Relaxed structures: Pmn21 Cu2ZnSiS4(010) on C2/c Bi2Se3O10(110)

3 cells of Cu2ZnSiS4(010) on 2 of Bi2Se3O10(110), with [101] along [1-12]; the film is strained by +3.4% and −4.9% in the plane and +0.4% along its normal. The learned potential PET-MAD placed the film on the substrate, for up to three pairs of terminations. DFT then relaxed up to 6 Å on each side of the interface, with the rest of the substrate held and the rest of the film rigid, and the same atoms of each slab alone.

The strained slab of Pmn21 Cu2ZnSiS4(010) alone (36 Cu, 72 S, 18 Si and 18 Zn atoms), relaxed in r2SCAN+rVV10:
144
Lattice="4.9895 8.1587 0 -11.0677 8.1587 0 0 0 30.72" pbc="T T F"
S -2.75 3.885 6.678
S 0.543 5.149 6.691
S -8.499 7.868 6.691
S -4.776 9.324 6.678
S -1.483 10.588 6.691
S -6.802 14.763 6.678
Cu -2.196 1.896 7.39
Cu 1.344 3.241 7.397
Cu -7.698 5.96 7.397
Cu -4.222 7.335 7.39
Cu -0.682 8.68 7.397
Cu -6.248 12.774 7.39
S -0.045 1.585 7.77
Si -1.301 5.024 7.777
S -2.071 7.024 7.77
Si -10.342 7.744 7.777
Si -3.327 10.463 7.777
S -4.097 12.463 7.77
Zn -4.772 3.579 7.878
Zn 2.244 6.299 7.878
Zn -6.798 9.019 7.878
S -5.605 5.765 8.062
S 1.411 8.485 8.062
S -7.631 11.204 8.062
S -1.096 4.457 9.851
S -3.122 9.896 9.851
S -5.148 15.335 9.851
Zn -0.294 2.3 9.964
Zn -2.32 7.739 9.964
Zn -4.346 13.178 9.964
S 2.461 5.671 10.108
Si -5.838 6.406 10.095
S -6.581 8.39 10.108
Si 1.178 9.125 10.095
S 0.434 11.11 10.108
Si -7.864 11.845 10.095
Cu -3.047 4.377 11.015
Cu 0.386 5.717 11.022
Cu 3.968 7.096 11.015
Cu -8.656 8.436 11.022
Cu -5.073 9.816 11.015
Cu -1.64 11.156 11.022
S -3.946 6.429 11.105
S -0.241 7.869 11.106
S 3.07 9.149 11.105
S -9.283 10.589 11.106
S -5.972 11.868 11.105
S -2.267 13.308 11.106
S -2.747 3.81 13.224
S 0.55 5.075 13.224
S -8.491 7.794 13.224
S -4.773 9.249 13.224
S -1.476 10.514 13.224
S -6.799 14.689 13.224
Cu -2.106 1.657 13.274
Cu 1.479 3.027 13.281
Cu -7.563 5.746 13.281
Cu -4.132 7.097 13.274
Cu -0.548 8.466 13.281
Cu -6.158 12.536 13.274
S -0.034 1.594 14.187
S -2.06 7.033 14.187
S -4.086 12.473 14.187
Si -1.328 5.048 14.262
Si -10.37 7.767 14.262
Si -3.354 10.487 14.262
Zn -4.817 3.643 14.363
S -5.605 5.808 14.425
Zn 2.199 6.363 14.363
S 1.411 8.528 14.425
Zn -6.843 9.082 14.363
S -7.631 11.247 14.425
S -1.085 4.446 16.294
S -3.111 9.886 16.294
S -5.137 15.325 16.294
Zn -0.293 2.282 16.363
Zn -2.319 7.721 16.363
Zn -4.346 13.16 16.363
S 2.462 5.673 16.536
Si -5.848 6.406 16.458
S -6.579 8.393 16.536
Si 1.167 9.125 16.458
S 0.436 11.112 16.536
Si -7.874 11.845 16.458
Cu -3.041 4.39 17.44
Cu 0.39 5.731 17.448
Cu 3.975 7.109 17.44
Cu -8.652 8.451 17.448
Cu -5.067 9.829 17.44
Cu -1.636 11.17 17.448
S -3.971 6.436 17.499
S -0.249 7.885 17.497
S 3.044 9.155 17.499
S -9.29 10.605 17.497
S -5.997 11.875 17.499
S -2.275 13.325 17.497
S -2.741 3.784 19.61
S 0.57 5.061 19.611
S -8.472 7.781 19.611
S -4.767 9.223 19.61
S -1.456 10.5 19.611
S -6.793 14.662 19.61
Cu -2.122 1.621 19.705
Cu 1.478 3.005 19.708
Cu -7.563 5.724 19.708
Cu -4.148 7.061 19.705
Cu -0.548 8.444 19.708
Cu -6.174 12.5 19.705
S -0.038 1.58 20.603
Si -1.322 5.037 20.621
S -2.064 7.019 20.603
Si -10.363 7.757 20.621
Si -3.348 10.476 20.621
S -4.09 12.459 20.603
Zn -4.815 3.637 20.764
Zn 2.201 6.357 20.764
Zn -6.841 9.076 20.764
S -5.618 5.797 20.867
S 1.397 8.517 20.867
S -7.644 11.237 20.867
S -1.075 4.381 22.637
S -3.101 9.82 22.637
S -5.127 15.259 22.637
Zn -0.25 2.185 22.844
Zn -2.276 7.624 22.844
Zn -4.302 13.063 22.844
Si -5.828 6.377 22.942
Si 1.188 9.097 22.942
Si -7.854 11.816 22.942
S 2.453 5.655 22.96
S -6.589 8.374 22.96
S 0.427 11.094 22.96
Cu -3.161 4.609 23.294
Cu 0.278 5.979 23.295
Cu 3.855 7.329 23.294
Cu -8.763 8.698 23.295
Cu -5.187 10.048 23.294
Cu -1.748 11.418 23.295
S -3.99 6.486 24.038
S 3.025 9.206 24.038
S -6.016 11.925 24.038
S -0.251 7.954 24.052
S -9.292 10.674 24.052
S -2.277 13.393 24.052
